Relaxed surfaces of Pd2Au3In3 (P-62m)

Miller indices refer to the conventional cell with roughly a = 7.3 Å, c = 3.3 Å. A slab's termination, or an adsorbate's site, needn't be the most stable one. Unless it was free, the lattice is the bulk crystal's, which may come from another functional.

A (0001) slab (9 Au, 9 In and 6 Pd atoms), relaxed in RPBE with the first 13 atoms held:
24
Lattice="7.3482 0 0 -3.6741 6.3637 0 0 0 22.7709" pbc="T T F"
Au 1.682 0 6.023
Au -0.841 1.457 6.023
Pd 3.674 2.121 6.002
Pd 0 4.242 6.002
Au 2.833 4.907 6.023
In 4.394 0 7.517
In 1.477 2.558 7.517
In -2.197 3.806 7.517
Au 1.66 0 9.292
Au -0.83 1.437 9.292
Pd 3.674 2.121 9.292
Pd 0 4.242 9.292
Au 2.844 4.926 9.292
In 4.438 0 10.978
In 1.455 2.52 10.978
In -2.219 3.843 10.978
Pd 3.674 2.121 12.608
Pd 0 4.242 12.608
Au 1.665 0 12.722
Au -0.832 1.442 12.722
Au 2.842 4.922 12.722
In 4.471 0 14.433
In 1.438 2.491 14.433
In -2.236 3.872 14.433

A (0001) slab with CO added as an adsorbate (9 Au, 1 C, 9 In, 1 O and 6 Pd atoms), relaxed in RPBE with the first 11 atoms held:
26
Lattice="7.3482 0 0 -3.6741 6.3637 0 0 0 22.7709" pbc="T T F"
In 4.468 0 5.838
In 1.44 2.494 5.838
In -2.234 3.87 5.838
Au 1.662 0 7.546
Au -0.831 1.439 7.546
Au 2.843 4.924 7.546
Pd 3.674 2.121 7.662
Pd 0 4.242 7.662
In 4.432 0 9.292
In 1.458 2.525 9.292
In -2.216 3.838 9.292
Au -0.826 1.448 10.91
Pd 3.674 2.121 10.939
Au 2.832 4.925 10.913
Au -2.008 6.355 10.91
Pd -0.001 4.242 11.167
In 4.395 0.039 12.747
In 1.507 2.533 12.744
In 5.115 3.789 12.746
Au 1.663 0.015 14.167
Au 6.501 1.433 14.167
Au 2.854 4.914 14.168
Pd 3.672 2.122 14.268
Pd 0 4.241 14.342
C -0.001 4.243 16.297
O -0.003 4.248 17.448

A (0001) slab with CO added as an adsorbate (9 Au, 1 C, 9 In, 1 O and 6 Pd atoms), relaxed in RPBE with the first 11 atoms held:
26
Lattice="7.3482 0 0 -3.6741 6.3637 0 0 0 22.7709" pbc="T T F"
In 4.468 0 5.838
In 1.44 2.494 5.838
In -2.234 3.87 5.838
Au 1.662 0 7.546
Au -0.831 1.439 7.546
Au 2.843 4.924 7.546
Pd 3.674 2.121 7.662
Pd 0 4.242 7.662
In 4.432 0 9.292
In 1.458 2.525 9.292
In -2.216 3.838 9.292
Au -0.834 1.537 10.745
Au 2.84 4.827 10.745
Au 1.602 0 11.013
Pd 3.616 2.028 11.14
Pd -0.058 4.335 11.14
In 5.019 0 12.647
In 1.276 2.534 12.799
In 4.95 3.829 12.799
Au 0.964 0 14.213
Pd 3.444 1.479 14.317
Pd -0.23 4.885 14.317
Au -1.03 1.965 14.363
Au 2.644 4.398 14.363
C 3.389 0 15.758
O 3.408 0 16.928
